Relaxed surfaces of Th2Ru2Pb (P4/mbm)

Miller indices refer to the conventional cell with roughly a = 7.7 Å, c = 3.8 Å. A slab's termination, or an adsorbate's site, needn't be the most stable one. Unless it was free, the lattice is the bulk crystal's, which may come from another functional.

A (201) slab (6 Pb, 12 Ru and 12 Th atoms), relaxed in RPBE:
30
Lattice="7.8522 0 0 0 10.9516 0 0 0 22.5594" pbc="T T F"
Th 5.154 4.382 8.221
Th 6.624 9.857 8.221
Ru 6.932 2.232 8.326
Ru 4.846 7.708 8.326
Pb 3.971 1.191 8.438
Pb 7.807 6.666 8.438
Th 1.248 3.468 8.898
Th 2.678 8.944 8.898
Ru 0.924 0.065 9.012
Ru 3.002 5.541 9.012
Ru 6.872 4.652 10.413
Ru 4.906 10.128 10.413
Th 6.523 1.6 10.962
Th 5.255 7.076 10.962
Pb 3.926 3.837 11.28
Pb 0 9.313 11.28
Th 2.597 0.598 11.598
Th 1.329 6.073 11.598
Ru 0.98 3.022 12.147
Ru 2.946 8.497 12.147
Ru 4.85 2.133 13.547
Ru 6.929 7.608 13.547
Th 6.604 4.206 13.662
Th 5.174 9.681 13.662
Pb 0.045 1.007 14.121
Pb 3.881 6.483 14.121
Ru 0.92 5.442 14.233
Ru 3.006 10.917 14.233
Th 2.698 3.292 14.339
Th 1.228 8.768 14.339

A (201) slab with N added as an adsorbate (1 N, 6 Pb, 12 Ru and 12 Th atoms), relaxed in RPBE with the first 16 atoms held:
31
Lattice="7.8522 0 0 0 10.9516 0 0 0 22.5594" pbc="T T F"
Th 5.154 4.382 6.971
Th 6.624 9.857 6.971
Ru 6.932 2.232 7.076
Ru 4.846 7.708 7.076
Pb 3.971 1.191 7.188
Pb 7.807 6.666 7.188
Th 1.248 3.468 7.648
Th 2.678 8.944 7.648
Ru 0.924 0.065 7.762
Ru 3.002 5.541 7.762
Ru 6.872 4.652 9.163
Ru 4.906 10.128 9.163
Th 6.523 1.6 9.712
Th 5.255 7.076 9.712
Pb 3.926 3.837 10.03
Pb 0 9.313 10.03
Th 1.414 6.148 10.205
Th 2.562 0.619 10.268
Ru 1.012 2.932 10.896
Ru 2.896 8.431 10.898
Ru 4.987 1.503 12.248
Ru 6.555 7.726 12.167
Th 5.233 9.936 12.272
Th 6.761 4.561 12.368
Ru 1.2 6.759 12.784
Ru 2.504 0.704 13.016
Pb 4.055 6.672 13.014
Th 1.45 9.317 13.146
Pb 7.647 1.366 13.185
Th 2.397 3.696 13.189
N 0.656 4.879 13.665
